Relaxed structures: In0.5Ga0.5As0.9375P0.0625/In0.5Al0.5As0.75P0.25 on InP(001)

Each layer is strained to the substrate's lattice, and an alloy is one quasirandom cell.

A superlattice of the two layers (Al12As42Ga10In26P6), relaxed in r2SCAN:
96
Lattice="8.3226 0 0 0 8.3226 0 0 0 34.6927" pbc="T T T"
Ga 4.166 4.2 0.689
In 8.321 4.193 0.741
In 0.014 8.279 0.718
In 4.148 8.296 0.752
As 6.121 4.184 2.147
As 2.203 4.244 2.181
As 2.074 8.23 2.325
As 6.251 8.317 2.265
In 2.125 2.119 3.733
In 6.191 2.125 3.743
Ga 2.126 6.194 3.692
In 6.205 6.211 3.766
As 0.125 6.132 5.116
As 0 2.194 5.233
As 4.04 6.239 5.239
As 4.154 2.077 5.377
Ga 0.042 4.2 6.611
Ga 4.123 4.204 6.647
In 0.039 8.291 6.612
Ga 4.115 8.273 6.659
As 6.256 4.274 7.92
As 2.07 4.172 8.034
As 6.147 8.207 8.025
As 2.171 8.32 8.141
Ga 2.11 2.12 9.422
In 6.209 2.114 9.413
Ga 2.06 6.212 9.441
Ga 6.259 6.204 9.428
P 0 6.242 10.684
As 0.109 2.069 10.801
As 4.156 6.132 10.787
As 4.047 2.196 10.906
In 0.043 4.236 12.248
Ga 4.11 4.209 12.309
In 0.05 8.235 12.273
In 4.122 8.286 12.28
As 6.155 4.163 13.646
As 6.242 0.007 13.763
As 2.16 4.28 13.81
As 2.094 8.2 13.907
In 6.21 6.208 15.249
In 2.106 2.102 15.292
In 6.215 2.123 15.271
Ga 2.124 6.214 15.333
As 0.073 6.222 16.685
As 8.314 2.084 16.798
As 4.102 6.154 16.799
As 4.168 2.163 16.891
Al 4.163 4.185 18.26
In 8.319 4.191 18.307
In 4.198 8.292 18.325
In 8.284 8.279 18.298
As 6.12 4.175 19.746
As 2.202 4.253 19.719
As 2.074 8.238 19.831
P 6.246 8.313 19.85
Al 6.209 2.061 21.089
Al 6.213 6.262 21.095
In 2.129 2.117 21.233
Al 2.121 6.213 21.176
As 8.3 6.132 22.411
As 8.178 2.183 22.533
As 4.198 6.25 22.533
As 4.327 2.071 22.67
Al 4.258 4.206 23.932
Al 8.23 4.198 23.913
In 8.246 8.282 23.92
Al 4.252 8.275 23.955
As 2.074 4.174 25.138
P 6.252 4.289 25.271
As 2.185 8.312 25.257
P 6.142 8.204 25.38
In 2.118 2.116 26.745
In 6.211 2.114 26.663
Al 6.256 6.217 26.698
In 2.069 6.21 26.787
P 8.182 6.256 28.084
As 8.297 2.06 28.205
As 4.303 6.128 28.189
As 4.195 2.188 28.315
In 8.251 4.235 29.625
Al 4.216 4.201 29.69
In 8.217 8.241 29.692
In 4.244 8.281 29.688
As 2.157 4.294 31.013
As 2.08 8.203 31.13
As 6.151 4.165 31.2
P 6.219 8.319 31.299
In 2.099 2.121 32.48
Al 6.213 2.061 32.546
Al 2.107 6.211 32.525
Al 6.21 6.262 32.531
As 0 6.224 33.8
As 8.241 2.086 33.909
As 4.156 6.17 33.906
As 4.23 2.164 34.001
